Relaxed structures from a DFT study of an N dangling bond (backed by three Ga) near the interface of HfO2 on GaN(0001)

They can include metastable forms and reference structures, such as a clean host or a free molecule. Learned potentials proposed many of the starting structures, and made any amorphous part.

A periodic cell (Ga150H7Hf72N150O146, net moment 1 μB), relaxed in HSE06:
525
Lattice="11.037 11.47 0 -11.92 11.47 0 0.3635 -0.1144 23.3649" pbc="T T T"
N -2.526 2.597 0.088
N 2.57 3.969 0.118
N -6.585 6.38 0.121
N 4.89 6.374 0.108
N 1.837 7.02 0.143
N -1.227 7.867 0.1
N -10.485 10.249 0.12
N 0.995 10.248 0.118
N -5.201 11.883 0.091
N 6.278 11.888 0.087
N -2.969 14.051 0.087
N -6.144 14.825 0.087
N 5.339 14.84 0.085
N 2.13 15.44 0.116
N -0.934 16.186 0.149
N 1.397 18.49 0.146
N -1.666 19.344 0.097
N 0.569 1.582 0.195
N -0.5 4.717 0.157
N -4.48 8.63 0.212
N 6.999 8.636 0.203
N -7.313 9.339 0.222
N 4.166 9.34 0.222
N 0.13 13.051 0.19
N -3.468 5.632 0.275
N -2.145 10.914 0.336
N 9.33 10.921 0.335
N -8.258 12.439 0.37
N 3.226 12.442 0.369
N -3.903 17.065 0.434
Ga 4.374 4.558 0.721
Ga 0.555 8.424 0.704
Ga -2.66 9.068 0.729
Ga 3.934 16.033 0.72
Ga 0.117 19.896 0.704
Ga -3.103 20.543 0.725
Ga -0.745 2.905 0.826
Ga 1.263 5.256 0.801
Ga -1.642 6.103 0.828
Ga -5.639 10.07 0.849
Ga 5.84 10.074 0.846
Ga -8.683 10.588 0.77
Ga 2.797 10.59 0.77
Ga -3.434 12.297 0.791
Ga 8.043 12.31 0.789
Ga -1.188 14.372 0.817
Ga -4.379 15.204 0.793
Ga 7.107 15.252 0.781
Ga 0.828 16.725 0.803
Ga -2.058 17.582 0.814
Ga -4.847 6.855 0.948
Ga 3.557 7.6 0.889
Ga -6.535 13.078 0.879
Ga 4.95 13.09 0.875
Ga -9.676 13.664 0.902
Ga 1.806 13.665 0.899
Ga -5.29 18.327 0.916
Ga 3.116 19.071 0.894
Ga -11.815 11.379 0.994
Ga -0.335 11.379 0.993
N 4.444 4.568 2.72
N 0.514 8.387 2.709
N -2.596 9.128 2.729
N 4.003 16.04 2.721
N 0.072 19.857 2.709
N -3.038 20.601 2.725
N -0.801 2.998 2.794
N -3.903 3.811 2.756
N 1.357 5.312 2.764
N -1.701 6.096 2.783
N 3.578 7.614 2.816
N -5.652 9.969 2.802
N 5.826 9.972 2.799
N -8.749 10.66 2.764
N 2.73 10.662 2.763
N -3.451 12.223 2.758
N 8.027 12.229 2.756
N -6.543 13.001 2.81
N 4.938 13.006 2.806
N -9.651 13.722 2.837
N 1.828 13.723 2.834
N -1.242 14.466 2.789
N -4.347 15.268 2.77
N 0.917 16.782 2.765
N -2.139 17.567 2.778
N -5.258 18.323 2.836
N 3.136 19.085 2.821
N -4.814 6.85 2.851
N -0.374 11.409 2.889
N -0.816 22.879 2.89
Ga -2.576 2.531 3.411
Ga 2.696 4.054 3.403
Ga -0.393 4.797 3.412
Ga -3.458 5.583 3.429
Ga 4.889 6.329 3.423
Ga 1.797 7.099 3.398
Ga -1.253 7.889 3.384
Ga -4.348 8.659 3.414
Ga 7.13 8.659 3.406
Ga -7.421 9.412 3.406
Ga 4.058 9.412 3.402
Ga -10.497 10.133 3.428
Ga 0.983 10.133 3.426
Ga -2.168 10.904 3.415
Ga 9.308 10.908 3.413
Ga -5.208 11.736 3.432
Ga 6.271 11.739 3.429
Ga -8.313 12.441 3.411
Ga 3.169 12.443 3.408
Ga -3.012 13.992 3.415
Ga -6.131 14.796 3.399
Ga 5.356 14.801 3.394
Ga 2.257 15.524 3.404
Ga -0.834 16.263 3.41
Ga -3.903 17.054 3.417
Ga 4.447 17.799 3.429
Ga 1.355 18.569 3.4
Ga -1.695 19.363 3.381
Ga 0.504 1.743 3.466
Ga 0.064 13.212 3.463
N 0.499 1.757 5.405
N 2.707 4.06 5.364
N -0.386 4.813 5.377
N -3.465 5.589 5.381
N 4.912 6.349 5.371
N 1.814 7.107 5.363
N -1.261 7.881 5.356
N -4.346 8.643 5.37
N 7.132 8.643 5.365
N -7.431 9.4 5.365
N 4.048 9.4 5.361
N 0.955 10.153 5.381
N -2.153 10.921 5.369
N 9.325 10.921 5.368
N -5.216 11.704 5.374
N 6.262 11.705 5.372
N -8.317 12.454 5.362
N 3.162 12.455 5.359
N 0.058 13.227 5.403
N -3.018 13.991 5.378
N 8.459 13.993 5.375
N -6.116 14.775 5.353
N 5.365 14.776 5.35
N 2.265 15.53 5.364
N -0.828 16.282 5.374
N -3.907 17.058 5.373
N 4.47 17.819 5.376
N 1.372 18.577 5.364
N -1.703 19.351 5.353
N 0.513 21.623 5.382
Ga 2.277 2.265 5.982
Ga -0.819 3.038 6.032
Ga 4.475 4.569 5.99
Ga 1.377 5.328 6.007
Ga -1.698 6.101 6.01
Ga -4.799 6.866 6.007
Ga 6.68 6.866 6.002
Ga 3.583 7.623 5.995
Ga 0.495 8.377 6.016
Ga -2.586 9.144 6.022
Ga 8.891 9.145 6.019
Ga -5.669 9.915 6.001
Ga 5.81 9.916 5.997
Ga -8.755 10.669 5.997
Ga 2.724 10.67 5.995
Ga -0.383 11.431 5.995
Ga 11.095 11.431 5.996
Ga -3.456 12.202 6.015
Ga 8.022 12.204 6.013
Ga -6.548 12.976 5.971
Ga 4.932 12.978 5.969
Ga 1.836 13.734 5.981
Ga -1.259 14.508 6.032
Ga -4.345 15.271 5.992
Ga 7.134 15.271 5.995
Ga 4.034 16.038 5.991
Ga 0.935 16.797 6.006
Ga -2.141 17.571 6.006
Ga 3.14 19.093 5.998
Ga 0.053 19.846 6.016
N 2.279 2.267 7.928
N 4.488 4.569 7.934
N 5.802 9.909 7.947
N -8.762 10.674 7.945
N 2.717 10.674 7.942
N -0.384 11.451 7.949
N 11.094 11.45 7.949
N -6.537 12.962 7.911
N 4.942 12.963 7.909
N 1.838 13.737 7.926
N -4.336 15.267 7.945
N 7.143 15.267 7.948
N 4.046 16.039 7.934
N -0.809 3.045 8.006
N 1.379 5.331 7.975
N -1.703 6.1 7.974
N -4.803 6.872 7.968
N 6.675 6.872 7.964
N 3.579 7.624 7.959
N 0.486 8.38 7.975
N -2.587 9.153 7.98
N 8.891 9.153 7.977
N -5.676 9.909 7.95
N -3.454 12.192 7.968
N 8.025 12.192 7.967
N -1.251 14.515 8.005
N 0.937 16.801 7.974
N -2.145 17.57 7.971
N 3.137 19.094 7.961
N 0.044 19.85 7.975
Ga 2.727 4.046 8.544
Ga -8.302 12.468 8.536
Ga 3.177 12.468 8.534
Ga -6.114 14.742 8.532
Ga 5.364 14.742 8.533
Ga 2.285 15.516 8.543
Ga 0.532 1.748 8.591
Ga -0.385 4.845 8.636
Ga -3.477 5.593 8.582
Ga 4.905 6.353 8.591
Ga 1.819 7.119 8.604
Ga -1.283 7.88 8.642
Ga -4.353 8.659 8.632
Ga 7.125 8.659 8.629
Ga -7.435 9.407 8.594
Ga 4.044 9.407 8.591
Ga 0.941 10.181 8.561
Ga -2.125 10.926 8.636
Ga 9.353 10.926 8.635
Ga -5.23 11.684 8.583
Ga 6.248 11.684 8.582
Ga 0.09 13.218 8.591
Ga -3.03 13.973 8.58
Ga 8.449 13.973 8.581
Ga -0.827 16.315 8.635
Ga -3.919 17.063 8.58
Ga 4.463 17.823 8.593
Ga 1.377 18.589 8.604
Ga -1.725 19.349 8.64
Ga 0.499 21.651 8.562
N 2.761 4.037 10.48
N -3.501 5.586 10.533
N -7.45 9.415 10.549
N 4.028 9.415 10.547
N 0.935 10.197 10.496
N -5.222 11.67 10.529
N 6.256 11.67 10.527
N -8.279 12.478 10.46
N 3.199 12.478 10.458
N -6.107 14.723 10.459
N 5.371 14.723 10.459
N 2.319 15.507 10.48
N -3.942 17.057 10.531
N 0.494 21.667 10.497
N 0.564 1.764 10.564
N -0.376 4.855 10.646
N 4.878 6.354 10.558
N 1.797 7.117 10.587
N -1.291 7.88 10.6
N -4.365 8.675 10.584
N 7.114 8.675 10.583
N -2.101 10.935 10.6
N 9.377 10.935 10.599
N 0.122 13.234 10.564
N -3.03 13.953 10.551
N 8.448 13.952 10.552
N -0.818 16.326 10.646
N 4.436 17.824 10.559
N 1.355 18.587 10.588
N -1.733 19.35 10.599
Ga -4.373 15.255 11.049
Ga 7.105 15.254 11.05
Ga 2.367 2.267 11.123
Ga -0.807 3.026 11.067
Ga 4.523 4.527 11.114
Ga 1.465 5.28 11.13
Ga -4.813 6.892 11.143
Ga 6.665 6.892 11.142
Ga 0.467 8.449 11.116
Ga -8.773 10.718 11.082
Ga 2.706 10.718 11.08
Ga 1.925 13.737 11.122
Ga -1.248 14.497 11.066
Ga 4.081 15.997 11.114
Ga 1.023 16.75 11.13
Ga 0.026 19.919 11.117
Ga 3.564 7.655 11.187
Ga -0.341 11.45 11.249
Ga 11.137 11.45 11.25
Ga -3.479 12.138 11.161
Ga 7.999 12.137 11.162
Ga -6.526 12.959 11.16
Ga 4.952 12.959 11.158
Ga 3.123 19.125 11.188
Ga -1.777 6.121 11.294
Ga -2.601 9.158 11.335
Ga 8.877 9.158 11.333
Ga -5.708 9.938 11.263
Ga 5.77 9.938 11.263
Ga -2.219 17.591 11.293
O -0.885 2.79 12.916
O 2.051 5.274 12.944
H -2.626 9.251 12.89
H 8.853 9.25 12.888
O -8.976 11.031 12.865
O 2.499 11.031 12.862
O -1.326 14.262 12.916
O -4.408 15.154 12.919
O 7.07 15.152 12.92
O -7.127 15.696 12.942
O 4.351 15.696 12.941
O 1.611 16.744 12.944
O 2.496 2.398 13.018
O -5.073 6.893 12.985
O 6.405 6.893 12.984
O 0.633 8.632 12.989
O -6.556 12.742 12.962
O 4.919 12.743 12.959
O 2.053 13.866 13.017
O 0.192 20.102 12.99
O 0.333 0.089 13.12
O -2.212 6.245 13.068
O 3.392 7.866 13.072
O -5.832 9.921 13.124
O 5.644 9.92 13.123
O -0.111 11.558 13.12
O -3.614 12.084 13.084
O 7.863 12.082 13.085
O -2.653 17.716 13.068
O 2.951 19.337 13.073
Hf 1.534 7.054 13.89
Hf -3.108 13.944 13.895
Hf 8.37 13.941 13.895
Hf 1.095 18.524 13.891
Hf 0.694 1.938 13.982
Hf 0.251 13.408 13.982
Hf -5.05 5.098 14.085
Hf -5.491 16.569 14.086
Hf -6.337 8.041 14.181
Hf 5.141 8.041 14.179
Hf -8.005 12.3 14.168
Hf 3.471 12.301 14.165
Hf 3.336 4.349 14.332
Hf -10.252 10.209 14.333
Hf 1.223 10.209 14.331
Hf 2.895 15.818 14.333
O 4.7 6.035 14.611
Hf -4.604 11.093 14.61
Hf 6.875 11.091 14.614
O 4.258 17.506 14.611
O -0.038 5.998 14.691
O -0.478 17.468 14.69
O -2.49 4.099 15.045
Hf -2.049 6.194 15.005
O -4.67 9.019 14.987
O 6.811 9.016 14.984
O -2.931 15.572 15.046
Hf -2.489 17.666 15.004
O -10.046 12.285 15.146
O 1.43 12.284 15.146
O 1.479 3.422 15.199
O -8.401 10.466 15.172
O 3.075 10.465 15.167
O 1.036 14.891 15.197
O -1.02 1.842 15.36
O 2.415 5.922 15.422
O -1.462 13.314 15.361
O 3.527 14.006 15.45
O 1.975 17.39 15.423
O 1.444 8.294 15.471
O -6.353 11.859 15.547
O 5.122 11.86 15.544
O -4.183 13.183 15.493
O 7.296 13.18 15.494
O -7.948 14.008 15.45
O 1.008 19.763 15.473
O -4.047 6.29 15.554
O -4.486 17.764 15.556
O -0.157 10.174 15.797
O -5.896 15.565 15.778
O 5.578 15.563 15.776
O -0.594 21.643 15.798
O -2.944 10.75 15.869
O 8.538 10.746 15.868
O -7.192 8.388 16.106
O 4.284 8.387 16.103
O -1.794 7.953 16.223
O -2.233 19.422 16.224
Hf 0.698 4.962 16.331
Hf 0.257 16.431 16.328
Hf -3.64 8.887 16.665
Hf 7.839 8.88 16.662
Hf -1.203 11.662 16.678
Hf 10.277 11.66 16.675
Hf -5.9 13.699 16.694
Hf 5.573 13.698 16.694
Hf -2.1 3.15 16.892
O -1.502 5.276 16.857
Hf -7.29 10.394 16.862
Hf 4.187 10.393 16.856
Hf -2.541 14.624 16.894
O -1.94 16.748 16.856
Hf 2.983 7.131 17.002
Hf -9.388 13.696 17.042
Hf 2.087 13.693 17.042
Hf 2.542 18.603 17.002
O 6.227 10.172 17.144
Hf -0.005 8.595 17.165
O -5.252 10.17 17.155
Hf -0.443 20.065 17.169
O 4.659 5.872 17.316
O 4.215 17.34 17.316
O 2.435 4.358 17.36
Hf -4.797 5.465 17.411
O 1.99 15.823 17.359
Hf -5.236 16.937 17.414
O 0.847 1.228 17.544
O 0.733 6.611 17.501
O 0.401 12.697 17.547
O 0.296 18.079 17.498
O -0.105 3.631 17.626
O -4.372 14.928 17.57
O 7.104 14.925 17.567
O -0.546 15.102 17.628
O -8.364 12.003 17.712
O 3.108 11.995 17.709
O -4.552 7.505 17.887
O 6.921 7.507 17.889
O 2.063 8.905 17.857
O 1.625 20.376 17.86
O -2.113 12.925 18.034
O 9.369 12.922 18.032
O -7.485 14.311 18.099
O 3.984 14.303 18.1
O -0.851 10.207 18.187
O -1.29 21.679 18.186
O -5.799 12.402 18.35
O 5.673 12.399 18.347
O -3.283 9.589 18.677
O 8.195 9.588 18.671
Hf 3.836 4.743 18.802
O -3.071 5.794 18.831
Hf 3.388 16.209 18.8
O -3.505 17.275 18.83
Hf -1.106 5.62 18.864
O -7.062 9.859 18.858
O 4.416 9.856 18.851
Hf -1.539 17.097 18.863
O 3.07 6.725 19.071
O -1.051 7.647 19.121
O 2.629 18.194 19.07
O -1.468 19.124 19.117
Hf 0.056 2.27 19.196
Hf -5.103 10.579 19.177
Hf 6.375 10.579 19.166
Hf -0.393 13.742 19.199
O -6.045 16.328 19.248
O 5.428 16.318 19.241
O 2.141 2.742 19.327
O 1.691 14.207 19.33
Hf 3.895 12.63 19.615
Hf -7.569 12.65 19.614
O -1.402 3.722 19.656
Hf -3.57 7.597 19.709
Hf -8.625 8.925 19.719
Hf 2.85 8.928 19.715
O -1.85 15.2 19.653
Hf -4.02 19.067 19.715
Hf 9.646 10.488 19.949
Hf -1.833 10.487 19.954
O -0.07 0.568 20.304
O -0.511 12.038 20.308
O -5.043 8.918 20.438
O 6.433 8.927 20.434
O -9.153 10.692 20.381
O 2.333 10.706 20.369
O 7.919 11.646 20.433
O -3.558 11.65 20.44
O 5.276 11.542 20.739
O -6.2 11.552 20.744
O -6.354 13.997 20.692
O 5.112 13.981 20.693
O 1.366 5.119 20.773
O 1.349 7.894 20.848
O 0.931 16.587 20.761
O 0.912 19.364 20.856
O 3.91 4.714 20.956
O -2.44 8.746 20.993
O 3.471 16.179 20.955
O -2.881 20.216 20.984
O -1.407 5.899 21.076
O -7.476 7.924 21.133
O 3.995 7.934 21.13
Hf 5.72 15.884 21.149
O -1.837 17.377 21.074
O -4.59 6.464 21.178
Hf -5.749 15.913 21.164
O -5.048 17.948 21.173
O 0.206 2.848 21.296
Hf -0.641 7.834 21.296
O -0.324 9.872 21.252
O -8.959 12.95 21.326
O 2.515 12.951 21.33
O -0.248 14.327 21.294
O -3.982 14.911 21.302
O 7.494 14.886 21.283
Hf -1.08 19.31 21.293
O -0.771 21.347 21.257
Hf 2.149 3.345 21.435
Hf 2.638 6.445 21.433
Hf 1.697 14.813 21.435
Hf 2.199 17.911 21.435
Hf -4.824 12.825 21.509
Hf 6.655 12.816 21.502
Hf -10.481 11.417 21.62
Hf 0.999 11.416 21.619
Hf -1.476 3.924 21.683
Hf -1.93 15.416 21.679
Hf -5.696 8.022 22.067
Hf 5.777 8.032 22.059
H -3.207 5.755 22.651
H -1.674 10.795 22.693
H 9.804 10.803 22.692
H -7.946 12.431 22.718
H 3.536 12.433 22.718
